Relaxed point defects in ZrNF (P21/m)

Each is one defect in a periodic cell, named by the atoms that it adds and removes. Nearby atoms may have rearranged, and its site needn't be the most stable one. Unless it was free, the lattice is the bulk crystal's, which may come from another functional.

N in place of one Zr atom (F24N25Zr23, charge -4, atomic moments summing to 0.7 μB), loosely relaxed in r2SCAN:
72
Lattice="5.6332 -7.0735 -5.5875 5.6332 7.0735 -5.5875 0.9489 0 10.595" pbc="T T T"
F 9.202 -2.613 -8.145
F 9.253 0.898 -8.067
Zr 8.634 -0.854 -6.639
Zr 8.621 2.665 -6.602
N 6.655 -4.222 -5.978
N 10.725 -0.801 -6.042
N 6.657 -0.836 -5.843
N 6.654 2.615 -5.816
N 8.722 -2.582 -5.495
N 8.69 0.894 -5.409
Zr 10.78 0.89 -4.81
Zr 6.71 -2.681 -4.719
Zr 6.688 0.867 -4.65
Zr 6.691 4.371 -4.623
F 10.359 -0.993 -3.344
F 6.104 2.687 -3.193
F 5.901 -0.628 -3.132
F 6.091 -3.907 -3.043
F 5.973 5.71 -3.036
F 7.871 -2.167 -2.875
F 3.824 1.453 -2.769
F 7.8 0.92 -2.734
F 7.903 4.281 -2.73
F 3.602 -2.72 -2.501
Zr 7.06 -4.499 -1.267
Zr 7.083 -0.869 -1.274
Zr 11.181 -0.772 -1.294
Zr 7.109 2.72 -1.238
Zr 2.96 2.656 -1.097
Zr 3.034 -0.916 -0.969
N 9.132 -0.88 -0.602
N 9.134 2.734 -0.577
N 5.093 -4.457 -0.413
N 5.124 -0.942 -0.43
N 5.125 2.739 -0.442
N 7.123 -2.679 -0.162
N 11.058 0.947 -0.221
N 1.037 -0.849 -0.121
N 3.166 0.906 -0.126
N 7.094 0.917 -0.136
N 7.139 4.519 -0.105
N 3.079 -2.707 0.214
Zr 9.18 -2.65 0.495
Zr 9.164 0.928 0.555
Zr 5.17 -2.663 0.729
Zr 5.07 0.932 0.66
Zr 5.125 4.473 0.663
F 8.418 -4.329 1.926
F 8.529 -0.838 2.014
F 8.545 2.628 2.041
F 4.442 -0.818 2.179
F 4.607 -4.399 2.253
F 4.248 2.282 2.252
F 6.091 3.825 2.411
F 6.181 -2.486 2.618
F 6.225 0.855 2.634
F 6.172 -6.178 2.754
F 1.767 0.89 2.961
N 7.525 5.475 3.75
Zr 5.514 -0.866 4.103
Zr 5.512 2.639 4.094
Zr 5.597 -4.465 4.242
Zr 1.447 -0.806 4.291
N 3.526 -0.825 4.891
N 3.515 2.671 4.876
N 5.565 0.895 5.248
N 5.543 -2.579 5.319
N 5.544 4.389 5.306
N 1.502 0.892 5.6
Zr 3.579 -2.599 6.108
Zr 3.626 0.955 6.079
F 3.403 -0.615 7.55

Zr in place of one F atom (F23N24Zr25, charge +1), loosely relaxed in r2SCAN:
72
Lattice="5.6332 -7.0735 -5.5875 5.6332 7.0735 -5.5875 0.9489 0 10.595" pbc="T T T"
F 9.309 0.924 -8.164
Zr 8.632 -0.853 -6.689
Zr 8.608 2.662 -6.677
N 10.694 -0.884 -6.065
N 6.622 -4.4 -5.87
N 6.641 -0.853 -5.895
N 6.635 2.668 -5.854
N 8.654 -2.626 -5.525
N 8.659 0.899 -5.49
Zr 10.75 0.887 -4.961
Zr 6.68 -2.598 -4.759
Zr 6.619 0.905 -4.725
Zr 6.681 4.456 -4.709
F 10.063 -0.92 -3.447
F 6.053 -0.834 -3.266
F 6.216 6.334 -3.288
F 5.992 2.657 -3.237
F 7.086 -5.304 -3.056
F 7.666 0.922 -2.77
F 7.382 -2.783 -2.744
F 7.646 4.393 -2.74
F 3.625 -2.651 -2.56
F 3.754 0.874 -2.493
F 3.609 4.416 -2.547
Zr 11.09 -0.887 -1.527
Zr 7.044 -0.837 -1.275
Zr 7.047 2.633 -1.29
Zr 7.039 -4.259 -1.161
Zr 3.003 -0.903 -1.129
Zr 2.985 2.667 -1.091
N 9.12 -0.872 -0.701
N 9.131 2.653 -0.685
N 5.056 -4.394 -0.476
N 5.052 -0.886 -0.484
N 5.045 2.662 -0.467
N 0.994 -0.926 -0.395
N 11.148 0.877 -0.379
N 7.093 0.89 -0.119
N 7.072 4.363 -0.064
N 7.079 -2.538 0.003
N 3.02 -2.647 0.075
N 3.01 0.871 0.058
Zr 9.181 -2.62 0.527
Zr 9.178 0.897 0.481
Zr 5.071 0.885 0.628
Zr 5.071 -2.626 0.723
Zr 0.993 0.827 0.715
Zr 5.077 4.419 0.706
F 8.524 -4.461 2.008
F 8.578 -0.823 1.975
F 8.543 2.635 1.984
F 4.489 -4.407 2.151
F 4.351 -0.925 2.177
F 4.318 2.769 2.215
F 6.153 -6.223 2.531
F 5.907 0.915 2.589
F 6.127 4.417 2.644
F 6.122 -2.637 2.662
Zr 3.544 0.926 3.593
Zr 5.474 -4.41 4.095
Zr 5.537 -0.99 4.104
Zr 5.548 2.792 4.131
Zr 1.392 -1.027 4.301
N 3.497 -0.937 4.863
N 3.499 2.737 4.927
N 1.552 0.88 5.246
N 5.409 0.885 5.156
N 5.557 -2.717 5.338
N 5.554 4.517 5.331
Zr 3.532 -2.635 6.08
Zr 3.511 0.879 6.235
F 2.914 -0.874 7.545

Zr in place of one F atom (F23N24Zr25, charge +3), loosely relaxed in r2SCAN:
72
Lattice="5.6332 -7.0735 -5.5875 5.6332 7.0735 -5.5875 0.9489 0 10.595" pbc="T T T"
F 9.344 0.879 -8.175
Zr 8.624 -0.891 -6.684
Zr 8.626 2.657 -6.685
N 10.685 -0.952 -6.056
N 6.585 -4.367 -5.988
N 6.665 -0.866 -5.842
N 6.665 2.631 -5.841
N 8.643 -2.677 -5.513
N 8.72 0.883 -5.513
Zr 10.773 0.881 -5.007
Zr 6.668 -2.615 -4.75
Zr 6.669 4.378 -4.746
Zr 6.738 0.882 -4.615
F 10.101 -0.94 -3.454
F 6.776 -4.923 -3.191
F 6.065 -0.791 -3.207
F 6.064 2.555 -3.206
F 7.504 -2.63 -2.709
F 7.798 0.882 -2.696
F 7.504 4.393 -2.707
F 3.656 -2.624 -2.548
F 3.63 0.883 -2.485
F 3.657 4.385 -2.547
Zr 11.076 -0.947 -1.546
Zr 6.99 -4.105 -1.186
Zr 7.067 -0.829 -1.246
Zr 7.067 2.593 -1.246
Zr 6.987 5.865 -1.18
Zr 2.986 -0.869 -1.122
Zr 2.986 2.633 -1.121
N 9.149 -0.914 -0.656
N 9.15 2.676 -0.656
N 5.055 -4.357 -0.469
N 11.115 0.882 -0.47
N 0.952 -0.944 -0.4
N 5.054 -0.867 -0.449
N 5.054 2.631 -0.449
N 7.135 0.882 -0.077
N 3.01 -2.632 0.074
N 7.088 -2.528 0.054
N 2.993 0.881 0.123
N 7.089 4.287 0.057
Zr 9.211 -2.642 0.534
Zr 9.222 0.881 0.501
Zr 0.931 0.88 0.619
Zr 5.028 -2.621 0.729
Zr 5.157 0.883 0.671
Zr 5.028 4.386 0.729
F 8.563 -4.461 1.895
F 8.616 -0.889 1.977
F 8.618 2.65 1.976
F 4.465 -4.365 2.132
F 4.268 -0.516 2.273
F 4.268 2.282 2.272
F 1.143 -0.388 2.401
F 6.145 -6.187 2.46
F 5.938 -2.432 2.657
F 6.22 0.882 2.685
F 5.936 4.197 2.658
Zr 2.86 0.885 3.257
Zr 5.443 -4.364 4.04
Zr 5.553 -0.83 4.177
Zr 5.553 2.593 4.175
N 3.453 -0.883 4.792
N 3.454 2.648 4.794
N 1.511 0.881 5.013
N 5.543 -2.628 5.304
N 5.544 4.391 5.305
N 5.586 0.883 5.443
Zr 3.576 -2.668 6.12
Zr 3.575 0.882 6.084
F 2.931 -0.849 7.482

Zr in place of one F atom (F23N24Zr25, charge +5), loosely relaxed in r2SCAN:
72
Lattice="5.6332 -7.0735 -5.5875 5.6332 7.0735 -5.5875 0.9489 0 10.595" pbc="T T T"
F 9.297 0.88 -8.164
Zr 8.602 -0.886 -6.684
Zr 8.602 2.651 -6.685
N 6.568 -4.365 -5.966
N 10.627 -0.937 -6.03
N 6.665 -0.882 -5.837
N 6.666 2.645 -5.835
N 8.634 -2.684 -5.48
N 8.662 0.882 -5.514
Zr 10.698 0.881 -4.907
Zr 6.667 -2.618 -4.723
Zr 6.668 4.381 -4.723
Zr 6.719 0.882 -4.611
F 10.069 -0.936 -3.434
F 7.008 -5.004 -3.153
F 6.055 -0.792 -3.231
F 6.054 2.556 -3.23
F 7.401 -2.69 -2.677
F 7.791 0.882 -2.715
F 7.401 4.453 -2.676
F 3.638 -2.669 -2.533
F 3.626 0.883 -2.477
F 3.636 4.43 -2.534
Zr 11.071 -0.927 -1.54
Zr 7.065 -0.869 -1.286
Zr 7.066 2.632 -1.285
Zr 6.888 -4.222 -1.12
Zr 2.988 -0.887 -1.095
Zr 2.985 2.651 -1.098
Zr 6.89 5.986 -1.12
N 9.138 -0.921 -0.648
N 9.138 2.683 -0.647
N 5.073 -0.9 -0.477
N 5.072 2.662 -0.476
N 4.992 -4.373 -0.441
N 0.937 -0.945 -0.38
N 11.096 0.883 -0.427
N 7.131 0.881 -0.145
N 7.112 -2.61 0.032
N 7.114 4.375 0.032
N 3.001 -2.627 0.108
N 3.007 0.883 0.151
Zr 9.184 0.881 0.506
Zr 9.195 -2.585 0.552
Zr 0.923 0.881 0.62
Zr 5.202 0.88 0.614
Zr 5.022 -2.617 0.736
Zr 5.023 4.382 0.735
F 8.58 -0.899 1.955
F 8.579 2.662 1.956
F 4.434 -4.372 2.154
F 4.352 -0.576 2.186
F 4.354 2.339 2.188
F 1.375 -0.306 2.436
F 6.099 -6.19 2.56
F 5.99 -2.492 2.649
F 6.221 0.88 2.638
F 5.988 4.255 2.649
Zr 3.082 0.882 3.201
Zr 5.436 -4.381 4.047
Zr 5.636 -0.884 4.134
Zr 5.637 2.647 4.136
N 3.463 -0.642 4.607
N 3.462 2.412 4.609
N 5.499 -2.592 5.302
N 1.431 0.882 5.288
N 5.5 4.356 5.301
N 5.555 0.882 5.356
Zr 3.562 -2.73 6.142
Zr 3.587 0.883 6.173
F 2.994 -0.866 7.43
F 2.989 2.629 7.43

Zr in place of one F atom (F23N24Zr25, charge -1), loosely relaxed in r2SCAN:
72
Lattice="5.6332 -7.0735 -5.5875 5.6332 7.0735 -5.5875 0.9489 0 10.595" pbc="T T T"
F 9.219 -2.668 -8.15
F 9.28 0.885 -8.126
Zr 8.635 -0.88 -6.673
Zr 8.636 2.648 -6.673
N 10.688 -0.876 -6.05
N 6.684 -4.443 -5.832
N 6.685 -0.909 -5.829
N 6.686 2.677 -5.829
N 8.689 -2.664 -5.508
N 8.649 0.884 -5.5
Zr 10.739 0.884 -4.884
Zr 6.721 -2.696 -4.67
Zr 6.627 0.884 -4.724
Zr 6.721 4.465 -4.671
F 10.134 -0.879 -3.405
F 5.974 -4.408 -3.22
F 6.034 -0.886 -3.225
F 6.035 2.655 -3.226
F 5.975 6.179 -3.219
F 7.69 0.884 -2.788
F 7.706 -2.643 -2.75
F 7.706 4.411 -2.75
F 3.587 -2.639 -2.562
F 3.713 0.883 -2.521
Zr 11.162 -0.843 -1.434
Zr 7.031 -4.421 -1.32
Zr 7.094 -0.884 -1.296
Zr 7.094 2.654 -1.297
Zr 3.007 -0.883 -1.087
Zr 3.007 2.652 -1.088
N 9.162 -0.884 -0.674
N 9.162 2.652 -0.673
N 5.055 -4.43 -0.462
N 5.095 -0.901 -0.5
N 5.095 2.67 -0.503
N 11.191 0.885 -0.254
N 1.053 -0.862 -0.243
N 7.14 0.885 -0.154
N 7.107 -2.647 -0.114
N 7.106 4.415 -0.113
N 3.057 -2.642 0.079
N 3.062 0.885 0.11
Zr 9.188 -2.705 0.456
Zr 9.193 0.884 0.512
Zr 5.13 0.885 0.61
Zr 5.134 -2.665 0.686
Zr 5.133 4.433 0.686
Zr 1.111 0.884 1.005
F 8.568 -4.449 1.953
F 8.542 -0.843 1.992
F 8.542 2.611 1.992
F 4.501 -4.426 2.183
F 4.512 -1.017 2.161
F 4.518 2.778 2.159
F 6.059 0.879 2.564
F 6.153 -6.189 2.663
F 6.22 -2.727 2.651
F 6.219 4.496 2.651
Zr 3.778 0.882 3.401
Zr 5.634 -1.048 4.099
Zr 5.636 2.817 4.1
Zr 5.529 -4.461 4.153
Zr 1.398 -0.884 4.269
N 3.53 -0.907 4.791
N 3.53 2.674 4.79
N 5.484 0.885 5.122
N 5.587 -2.728 5.341
N 5.587 4.498 5.34
N 1.467 0.884 5.475
Zr 3.555 -2.601 6.045
Zr 3.53 0.884 6.137
F 2.936 -0.857 7.541

Zr in place of one F atom (F23N24Zr25, charge -3), loosely relaxed in r2SCAN:
72
Lattice="5.6332 -7.0735 -5.5875 5.6332 7.0735 -5.5875 0.9489 0 10.595" pbc="T T T"
F 9.095 -2.636 -8.177
F 9.414 0.884 -8.134
Zr 8.632 -0.88 -6.687
Zr 8.633 2.651 -6.687
N 10.655 -0.87 -6.034
N 6.647 -4.443 -5.814
N 6.714 -0.891 -5.804
N 6.715 2.661 -5.804
N 8.7 -2.681 -5.5
N 8.677 0.884 -5.536
Zr 10.733 0.884 -4.855
Zr 6.71 -2.692 -4.673
Zr 6.709 4.463 -4.674
Zr 6.755 0.885 -4.62
F 10.079 -0.882 -3.388
F 5.784 -4.188 -3.202
F 6.093 -0.813 -3.187
F 6.094 2.582 -3.188
F 5.783 5.955 -3.201
F 7.733 -2.561 -2.763
F 7.877 0.883 -2.761
F 7.732 4.329 -2.762
F 3.466 -2.668 -2.589
F 3.619 0.883 -2.374
Zr 6.989 -4.496 -1.371
Zr 11.134 -0.897 -1.432
Zr 7.157 -0.925 -1.28
Zr 7.158 2.695 -1.281
Zr 2.981 -0.848 -0.987
Zr 2.98 2.618 -0.99
N 9.194 -0.952 -0.6
N 9.194 2.72 -0.599
N 5.132 -0.896 -0.529
N 5.131 2.665 -0.534
N 5.024 -4.436 -0.447
N 11.154 0.884 -0.261
N 1.015 -0.863 -0.227
N 7.222 0.885 -0.192
N 7.127 -2.69 -0.126
N 7.127 4.459 -0.124
N 3.068 -2.625 0.086
Zr 9.188 -2.89 0.369
N 3.106 0.886 0.392
Zr 9.226 0.884 0.55
Zr 5.258 0.887 0.557
Zr 5.171 -2.687 0.674
Zr 5.17 4.455 0.674
Zr 1.002 0.883 1.09
F 4.688 -1.017 2.115
F 8.477 -0.643 2.063
F 8.478 2.413 2.063
F 4.689 2.778 2.11
F 4.444 -4.422 2.2
F 6.246 -2.822 2.611
F 6.148 0.881 2.591
F 6.242 4.585 2.613
F 6.096 -6.19 2.702
Zr 3.415 0.883 2.866
Zr 5.624 -0.818 4.142
Zr 5.624 2.585 4.14
Zr 5.501 -4.407 4.155
Zr 1.355 -0.813 4.218
N 3.478 -0.736 4.534
N 3.479 2.506 4.536
N 5.578 -2.587 5.251
N 5.578 4.355 5.251
N 5.655 0.886 5.462
N 1.428 0.883 5.574
Zr 3.555 -2.414 5.958
Zr 3.561 0.882 6.081
F 2.932 -0.818 7.54
F 2.933 2.585 7.538

Zr in place of one F atom (F23N24Zr25, charge +2, atomic moments summing to 0.8 μB), loosely relaxed in r2SCAN:
72
Lattice="5.6332 -7.0735 -5.5875 5.6332 7.0735 -5.5875 0.9489 0 10.595" pbc="T T T"
F 9.303 0.932 -8.162
Zr 8.633 -0.855 -6.697
Zr 8.6 2.665 -6.681
N 10.69 -0.881 -6.067
N 6.619 -4.4 -5.857
N 6.639 -0.852 -5.895
N 6.632 2.667 -5.856
N 8.652 -2.627 -5.525
N 8.651 0.898 -5.494
Zr 10.733 0.881 -4.946
Zr 6.689 -2.599 -4.751
Zr 6.638 0.911 -4.714
Zr 6.678 4.456 -4.708
F 10.059 -0.923 -3.45
F 6.068 -0.831 -3.266
F 6.216 6.345 -3.285
F 5.996 2.646 -3.248
F 7.19 -5.333 -3.033
F 7.686 0.926 -2.773
F 7.349 -2.809 -2.73
F 7.639 4.4 -2.739
F 3.61 -2.646 -2.561
F 3.602 4.415 -2.55
F 3.728 0.867 -2.498
Zr 11.089 -0.885 -1.532
Zr 7.049 -0.843 -1.281
Zr 7.053 2.641 -1.304
Zr 7.009 -4.261 -1.132
Zr 2.999 -0.901 -1.122
Zr 2.985 2.664 -1.08
N 9.12 -0.882 -0.7
N 9.136 2.662 -0.679
N 5.046 -4.393 -0.467
N 5.057 -0.89 -0.487
N 5.053 2.666 -0.486
N 0.989 -0.918 -0.394
N 11.141 0.877 -0.377
N 7.103 0.893 -0.139
N 7.078 4.372 -0.068
N 7.08 -2.551 0.007
N 3.015 -2.641 0.076
N 3.016 0.869 0.087
Zr 9.193 -2.613 0.524
Zr 9.177 0.896 0.485
Zr 5.106 0.889 0.6
Zr 5.06 -2.619 0.729
Zr 0.985 0.825 0.725
Zr 5.079 4.422 0.697
F 8.542 -4.479 2.003
F 8.58 -0.826 1.966
F 8.535 2.64 1.977
F 4.484 -4.398 2.158
F 4.34 -0.887 2.188
F 4.309 2.721 2.188
F 6.134 -6.218 2.547
F 5.913 0.917 2.582
F 6.11 4.404 2.637
F 6.108 -2.617 2.664
Zr 3.543 0.938 3.555
Zr 5.475 -4.415 4.095
Zr 5.56 -1.006 4.126
Zr 5.552 2.79 4.117
Zr 1.388 -1.016 4.304
N 3.497 -0.919 4.858
N 3.496 2.722 4.912
N 5.404 0.884 5.155
N 5.557 -2.699 5.332
N 1.551 0.882 5.281
N 5.552 4.506 5.323
Zr 3.524 -2.646 6.086
Zr 3.525 0.875 6.241
F 2.908 -0.857 7.533

Zr in place of one F atom (F23N24Zr25, charge +4, atomic moments summing to 0.8 μB), loosely relaxed in r2SCAN:
72
Lattice="5.6332 -7.0735 -5.5875 5.6332 7.0735 -5.5875 0.9489 0 10.595" pbc="T T T"
F 9.324 0.878 -8.167
Zr 8.609 -0.895 -6.687
Zr 8.609 2.66 -6.687
N 6.585 -4.368 -5.981
N 10.662 -0.947 -6.045
N 6.659 -0.877 -5.835
N 6.659 2.641 -5.835
N 8.637 -2.68 -5.507
N 8.687 0.882 -5.507
Zr 10.74 0.883 -4.979
Zr 6.676 -2.629 -4.731
Zr 6.677 4.392 -4.731
Zr 6.715 0.882 -4.622
F 10.09 -0.935 -3.447
F 6.941 -4.959 -3.176
F 6.043 -0.78 -3.218
F 6.04 2.543 -3.218
F 7.464 -2.638 -2.694
F 7.786 0.883 -2.712
F 7.462 4.401 -2.693
F 3.647 -2.644 -2.551
F 3.649 4.406 -2.552
F 3.651 0.884 -2.519
Zr 11.078 -0.927 -1.541
Zr 7.061 -0.836 -1.265
Zr 7.061 2.601 -1.265
Zr 6.94 -4.125 -1.157
Zr 6.94 5.889 -1.156
Zr 2.993 -0.875 -1.128
Zr 2.992 2.639 -1.128
N 9.142 -0.917 -0.653
N 9.142 2.68 -0.653
N 5.029 -4.362 -0.459
N 5.061 -0.878 -0.456
N 5.061 2.642 -0.455
N 0.951 -0.942 -0.393
N 11.12 0.882 -0.441
N 7.127 0.882 -0.102
N 3.004 -2.63 0.081
N 7.085 -2.549 0.05
N 3.002 0.882 0.086
N 7.085 4.313 0.051
Zr 9.202 -2.632 0.527
Zr 9.205 0.881 0.503
Zr 0.955 0.881 0.617
Zr 5.015 -2.614 0.734
Zr 5.158 0.882 0.66
Zr 5.014 4.379 0.734
F 8.567 -4.458 1.894
F 8.596 -0.893 1.97
F 8.598 2.654 1.969
F 4.456 -4.373 2.14
F 4.283 -0.535 2.258
F 4.284 2.297 2.258
F 1.307 -0.352 2.413
F 6.13 -6.191 2.492
F 5.958 4.224 2.65
F 5.96 -2.46 2.65
F 6.213 0.881 2.654
Zr 2.984 0.882 3.323
Zr 5.445 -4.383 4.047
Zr 5.591 -0.89 4.156
Zr 5.591 2.654 4.156
N 3.462 -0.851 4.772
N 3.463 2.615 4.771
N 1.496 0.882 5.057
N 5.542 -2.631 5.315
N 5.529 0.882 5.331
N 5.542 4.395 5.315
Zr 3.569 -2.679 6.115
Zr 3.569 0.882 6.132
F 2.936 -0.851 7.482

Zr in place of one F atom (F23N24Zr25, charge -2, atomic moments summing to 0.7 μB), loosely relaxed in r2SCAN:
72
Lattice="5.6332 -7.0735 -5.5875 5.6332 7.0735 -5.5875 0.9489 0 10.595" pbc="T T T"
F 9.111 -2.602 -8.188
F 9.405 0.885 -8.135
Zr 8.631 -0.875 -6.69
Zr 8.631 2.646 -6.69
N 10.663 -0.871 -6.036
N 6.658 -4.452 -5.807
N 6.705 -0.89 -5.816
N 6.705 2.659 -5.816
N 8.696 -2.678 -5.503
N 8.672 0.885 -5.536
Zr 10.732 0.884 -4.855
Zr 6.711 -2.681 -4.677
Zr 6.712 4.452 -4.677
Zr 6.739 0.885 -4.636
F 10.102 -0.88 -3.389
F 5.818 -4.243 -3.21
F 6.09 -0.834 -3.197
F 6.091 2.602 -3.198
F 5.818 6.009 -3.208
F 7.731 -2.595 -2.763
F 7.851 0.883 -2.77
F 7.733 4.362 -2.762
F 3.48 -2.701 -2.599
F 3.605 0.883 -2.373
Zr 6.988 -4.495 -1.358
Zr 11.152 -0.886 -1.437
Zr 7.154 -0.922 -1.291
Zr 7.155 2.692 -1.293
Zr 2.991 -0.854 -0.989
Zr 2.989 2.624 -0.991
N 9.196 -0.946 -0.613
N 9.197 2.713 -0.612
N 5.133 -0.897 -0.525
N 5.133 2.667 -0.53
N 5.03 -4.435 -0.449
N 11.165 0.884 -0.271
N 1.026 -0.855 -0.22
N 7.226 0.885 -0.196
N 7.129 -2.688 -0.135
N 7.129 4.457 -0.135
N 3.065 -2.628 0.084
Zr 9.194 -2.823 0.392
N 3.104 0.886 0.395
Zr 9.226 0.885 0.544
Zr 5.255 0.887 0.552
Zr 5.167 -2.687 0.678
Zr 5.165 4.455 0.677
Zr 1.017 0.883 1.117
F 8.476 -0.653 2.047
F 8.477 2.423 2.047
F 4.595 -1.048 2.132
F 4.597 2.807 2.126
F 4.469 -4.422 2.199
F 6.243 -2.775 2.62
F 6.071 0.881 2.587
F 6.238 4.539 2.62
F 6.118 -6.189 2.699
Zr 3.44 0.882 2.878
Zr 5.616 -0.852 4.131
Zr 5.616 2.62 4.13
Zr 5.52 -4.418 4.15
Zr 1.356 -0.813 4.231
N 3.493 -0.734 4.615
N 3.492 2.503 4.616
N 5.575 -2.604 5.261
N 5.576 4.372 5.261
N 5.634 0.885 5.427
N 1.428 0.884 5.572
Zr 3.561 -2.482 5.981
Zr 3.552 0.883 6.094
F 2.972 -0.834 7.512
F 2.972 2.601 7.511

Zr in place of one N atom (F24N23Zr25, charge +1), loosely relaxed in r2SCAN:
72
Lattice="5.6332 -7.0735 -5.5875 5.6332 7.0735 -5.5875 0.9489 0 10.595" pbc="T T T"
F 9.286 -2.578 -8.185
F 9.271 0.885 -8.175
Zr 8.641 -0.814 -6.688
Zr 8.651 2.702 -6.692
N 10.717 -0.86 -6.064
N 6.718 -4.421 -5.873
N 6.63 2.62 -5.928
N 6.672 -0.848 -5.796
N 8.678 -2.61 -5.539
N 8.69 0.914 -5.514
Zr 10.763 0.908 -4.894
Zr 6.509 -6.048 -4.654
Zr 6.712 -2.632 -4.68
Zr 6.719 0.947 -4.68
Zr 6.645 4.369 -4.729
F 10.167 -0.87 -3.428
F 6.052 2.717 -3.255
F 5.991 -4.36 -3.214
F 6.198 6.229 -3.186
F 5.994 -0.919 -3.13
F 7.741 -2.668 -2.781
F 7.784 4.419 -2.778
F 7.661 0.906 -2.736
F 3.688 -2.642 -2.617
F 3.569 0.86 -2.508
Zr 11.207 -0.845 -1.485
Zr 7.088 -4.383 -1.315
Zr 3.027 -0.935 -1.313
Zr 7.085 2.695 -1.317
Zr 7.029 -0.832 -1.229
Zr 2.995 2.778 -1.145
N 9.137 -0.836 -0.729
N 9.156 2.672 -0.728
N 5.114 -4.448 -0.511
N 5.041 2.684 -0.534
N 11.147 0.912 -0.322
N 7.097 -2.599 -0.169
N 1.17 -0.758 -0.222
N 4.925 -0.787 -0.202
N 7.123 0.938 -0.093
N 7.103 4.417 -0.127
N 3.06 -2.672 0.085
Zr 9.189 -2.594 0.463
Zr 9.194 0.912 0.472
Zr 5.175 -2.757 0.726
Zr 5.223 1.061 0.722
Zr 5.118 4.478 0.688
Zr 2.954 -0.796 1.344
F 8.583 2.696 1.936
F 8.53 -0.851 1.958
F 4.385 -4.462 2.136
F 4.52 2.692 2.151
F 6.431 -3.18 2.48
F 4.713 -1.513 2.523
F 6.165 -6.147 2.632
F 6.164 4.431 2.626
F 6.006 0.783 2.718
F 2.169 0.992 2.776
Zr 5.515 -4.379 4.048
Zr 5.494 2.672 4.12
Zr 5.566 -0.809 4.279
Zr 1.465 -0.86 4.359
N 3.519 2.693 4.909
N 3.535 -0.854 4.957
N 5.542 4.479 5.247
N 5.584 -2.669 5.27
N 5.549 0.954 5.386
N 1.488 0.919 5.453
Zr 3.561 -2.656 6.062
Zr 3.53 0.931 6.111
F 2.754 -0.92 7.462
F 3.012 2.685 7.509

Zr in place of one N atom (F24N23Zr25, charge +3, atomic moments summing to 1.5 μB), loosely relaxed in r2SCAN:
72
Lattice="5.6332 -7.0735 -5.5875 5.6332 7.0735 -5.5875 0.9489 0 10.595" pbc="T T T"
F 9.272 -2.606 -8.176
F 9.268 0.927 -8.164
Zr 8.635 -0.816 -6.697
Zr 8.657 2.683 -6.693
N 10.698 -0.854 -6.037
N 6.723 -4.46 -5.853
N 6.628 2.665 -5.918
N 6.681 -0.843 -5.782
N 8.669 -2.619 -5.554
N 8.679 0.938 -5.529
Zr 10.751 0.908 -4.881
Zr 6.467 -6.088 -4.659
Zr 6.719 -2.636 -4.674
Zr 6.719 0.939 -4.669
Zr 6.586 4.36 -4.746
F 10.086 -0.858 -3.438
F 6.06 -4.449 -3.202
F 6.118 2.787 -3.242
F 5.973 6.276 -3.157
F 6.004 -0.903 -3.13
F 7.731 -2.663 -2.774
F 7.768 4.669 -2.827
F 7.663 0.913 -2.735
F 3.683 -2.609 -2.6
F 3.57 0.835 -2.492
Zr 11.12 -0.85 -1.524
Zr 7.106 -4.386 -1.313
Zr 3.013 -0.935 -1.321
Zr 7.104 2.697 -1.314
Zr 7.057 -0.837 -1.25
Zr 2.993 2.779 -1.154
N 9.142 -0.837 -0.738
N 9.161 2.678 -0.734
N 5.112 -4.427 -0.515
N 5.036 2.671 -0.545
N 11.146 0.905 -0.339
N 7.12 -2.605 -0.17
N 1.195 -0.784 -0.188
N 4.929 -0.793 -0.188
N 7.146 0.94 -0.101
N 7.09 4.419 -0.142
N 3.066 -2.652 0.122
Zr 9.195 -2.611 0.477
Zr 9.203 0.932 0.485
Zr 5.245 -2.795 0.724
Zr 5.282 1.081 0.702
Zr 5.105 4.473 0.69
Zr 3.084 -0.792 1.352
F 8.555 -0.841 1.947
F 8.583 2.711 1.941
F 4.413 -4.448 2.131
F 4.542 2.682 2.135
F 6.472 -3.17 2.487
F 4.701 -1.571 2.529
F 6.153 -6.192 2.638
F 6.139 4.488 2.627
F 5.985 0.751 2.717
F 2.209 0.773 2.769
Zr 5.529 -4.37 4.044
Zr 5.487 2.658 4.107
Zr 5.571 -0.813 4.291
Zr 1.394 -0.849 4.353
N 3.529 -0.849 4.945
N 3.524 2.688 4.899
N 5.537 4.479 5.234
N 5.594 -2.674 5.278
N 5.561 0.962 5.391
N 1.472 0.928 5.45
Zr 3.555 -2.642 6.053
Zr 3.528 0.921 6.104
F 2.781 -0.914 7.483
F 3.015 2.665 7.503
